Relaxed surfaces of IrZn (P-6m2)

Miller indices refer to the conventional cell with roughly a = 2.7 Å, c = 4.2 Å. A slab's termination, or an adsorbate's site, needn't be the most stable one. Unless it was free, the lattice is the bulk crystal's, which may come from another functional.

A (0001) slab with H2O added as an adsorbate (H2Ir21OZn21), relaxed in r2SCAN with the first 21 atoms held:
45
Lattice="-1.3879 7.2118 0 -6.9396 2.4039 0 0 0 24.6861" pbc="T T F"
Zn -2.776 1.603 5.896
Zn -6.94 4.007 5.896
Zn -4.164 4.007 5.896
Zn -1.388 4.007 5.896
Zn -5.552 6.411 5.896
Zn -2.776 6.411 5.896
Zn -6.94 8.814 5.896
Ir 0 0 7.997
Ir -4.164 2.404 7.997
Ir -1.388 2.404 7.997
Ir -5.552 4.808 7.997
Ir -2.776 4.808 7.997
Ir -6.94 7.212 7.997
Ir -4.164 7.212 7.997
Zn -2.776 1.603 10.056
Zn -6.94 4.007 10.056
Zn -4.164 4.007 10.056
Zn -1.388 4.007 10.056
Zn -5.552 6.411 10.056
Zn -2.776 6.411 10.056
Zn -6.94 8.814 10.056
Ir -6.938 2.406 12.129
Ir -4.163 2.401 12.127
Ir -1.388 2.403 12.106
Ir -5.552 4.806 12.128
Ir -2.774 4.807 12.126
Ir -6.943 7.212 12.125
Ir -4.165 7.213 12.13
Zn -2.747 1.618 14.229
Zn -6.966 4.023 14.229
Zn -4.163 4.005 14.212
Zn -1.389 3.973 14.224
Zn -5.56 6.411 14.211
Zn -2.775 6.41 14.211
Zn -6.936 8.811 14.208
Ir -4.18 2.409 16.231
Ir -5.535 4.806 16.231
Ir -2.781 4.823 16.227
Ir -6.931 7.225 16.227
Ir -4.176 7.197 16.229
Ir -8.32 9.598 16.228
Ir -1.388 2.412 16.262
O -1.379 2.276 18.699
H -2.13 1.674 18.789
H -0.601 1.71 18.785

A (0001) slab with H2O added as an adsorbate (H2Ir21OZn21), relaxed in r2SCAN with the first 21 atoms held:
45
Lattice="-1.3879 7.2118 0 -6.9396 2.4039 0 0 0 24.6861" pbc="T T F"
Ir 0 0 5.948
Ir -4.164 2.404 5.948
Ir -1.388 2.404 5.948
Ir -5.552 4.808 5.948
Ir -2.776 4.808 5.948
Ir -6.94 7.212 5.948
Ir -4.164 7.212 5.948
Zn -2.776 1.603 7.968
Zn -6.94 4.007 7.968
Zn -4.164 4.007 7.968
Zn -1.388 4.007 7.968
Zn -5.552 6.411 7.968
Zn -2.776 6.411 7.968
Zn -6.94 8.814 7.968
Ir 0 0 10.056
Ir -4.164 2.404 10.056
Ir -1.388 2.404 10.056
Ir -5.552 4.808 10.056
Ir -2.776 4.808 10.056
Ir -6.94 7.212 10.056
Ir -4.164 7.212 10.056
Zn -2.775 1.603 12.135
Zn -6.953 4.013 12.122
Zn -4.163 3.993 12.124
Zn -1.383 3.996 12.126
Zn -5.54 6.419 12.124
Zn -2.788 6.411 12.125
Zn -6.934 8.824 12.126
Ir -4.158 2.4 14.22
Ir -1.391 2.401 14.219
Ir -5.553 4.807 14.163
Ir -2.774 4.804 14.174
Ir -6.938 7.216 14.174
Ir -4.164 7.219 14.218
Ir -1.394 7.212 14.174
Zn -2.755 1.602 16.339
Zn -6.909 4 16.278
Zn -4.177 4.035 16.271
Zn -1.374 4.028 16.281
Zn -5.571 6.387 16.27
Zn -2.771 6.384 16.28
Zn -6.973 8.816 16.274
O -2.9 1.6 18.67
H -3.458 2.372 18.838
H -4.862 8.052 18.835

A (0001) slab with NH3 added as an adsorbate (H3Ir21NZn21), relaxed in r2SCAN with the first 21 atoms held:
46
Lattice="-1.3879 7.2118 0 -6.9396 2.4039 0 0 0 24.6861" pbc="T T F"
Zn -2.776 1.603 5.896
Zn -6.94 4.007 5.896
Zn -4.164 4.007 5.896
Zn -1.388 4.007 5.896
Zn -5.552 6.411 5.896
Zn -2.776 6.411 5.896
Zn -6.94 8.814 5.896
Ir 0 0 7.997
Ir -4.164 2.404 7.997
Ir -1.388 2.404 7.997
Ir -5.552 4.808 7.997
Ir -2.776 4.808 7.997
Ir -6.94 7.212 7.997
Ir -4.164 7.212 7.997
Zn -2.776 1.603 10.056
Zn -6.94 4.007 10.056
Zn -4.164 4.007 10.056
Zn -1.388 4.007 10.056
Zn -5.552 6.411 10.056
Zn -2.776 6.411 10.056
Zn -6.94 8.814 10.056
Ir -6.937 2.406 12.129
Ir -4.167 2.405 12.126
Ir -1.391 2.405 12.129
Ir -5.548 4.81 12.126
Ir -2.776 4.804 12.126
Ir -6.94 7.212 12.105
Ir -4.163 7.209 12.129
Zn -2.783 1.602 14.209
Zn -6.936 4.014 14.209
Zn -4.164 4.006 14.204
Zn -1.346 4.03 14.23
Zn -5.593 6.436 14.23
Zn -2.771 6.404 14.209
Zn -6.941 8.766 14.23
Ir -0.009 0.027 16.228
Ir -4.148 2.425 16.229
Ir -1.406 2.383 16.228
Ir -5.541 4.784 16.228
Ir -2.802 4.811 16.228
Ir -4.136 7.207 16.228
Ir -6.939 7.212 16.304
N -6.941 7.212 18.486
H -7.682 6.605 18.819
H -6.047 6.878 18.826
H -7.1 8.157 18.817

A (0001) slab with NH3 added as an adsorbate (H3Ir21NZn21), relaxed in r2SCAN with the first 21 atoms held:
46
Lattice="-1.3879 7.2118 0 -6.9396 2.4039 0 0 0 24.6861" pbc="T T F"
Ir 0 0 5.948
Ir -4.164 2.404 5.948
Ir -1.388 2.404 5.948
Ir -5.552 4.808 5.948
Ir -2.776 4.808 5.948
Ir -6.94 7.212 5.948
Ir -4.164 7.212 5.948
Zn -2.776 1.603 7.968
Zn -6.94 4.007 7.968
Zn -4.164 4.007 7.968
Zn -1.388 4.007 7.968
Zn -5.552 6.411 7.968
Zn -2.776 6.411 7.968
Zn -6.94 8.814 7.968
Ir 0 0 10.056
Ir -4.164 2.404 10.056
Ir -1.388 2.404 10.056
Ir -5.552 4.808 10.056
Ir -2.776 4.808 10.056
Ir -6.94 7.212 10.056
Ir -4.164 7.212 10.056
Zn -2.776 1.603 12.146
Zn -6.961 4.015 12.118
Zn -4.159 3.985 12.118
Zn -1.378 3.991 12.125
Zn -5.534 6.426 12.118
Zn -2.795 6.411 12.125
Zn -6.93 8.832 12.125
Ir -5.551 4.809 14.141
Ir -4.159 2.404 14.239
Ir -1.391 2.401 14.239
Ir -2.77 4.798 14.164
Ir -6.932 7.223 14.164
Ir -4.165 7.217 14.239
Ir -1.399 7.214 14.164
Zn -2.775 1.604 16.349
Zn -6.884 3.997 16.264
Zn -1.352 4.048 16.271
Zn -4.182 4.061 16.264
Zn -5.588 6.369 16.265
Zn -2.759 6.362 16.271
Zn -6.991 8.827 16.271
N -2.774 1.606 18.502
H -1.911 1.204 18.853
H -2.857 2.556 18.852
H -4.942 8.272 18.854
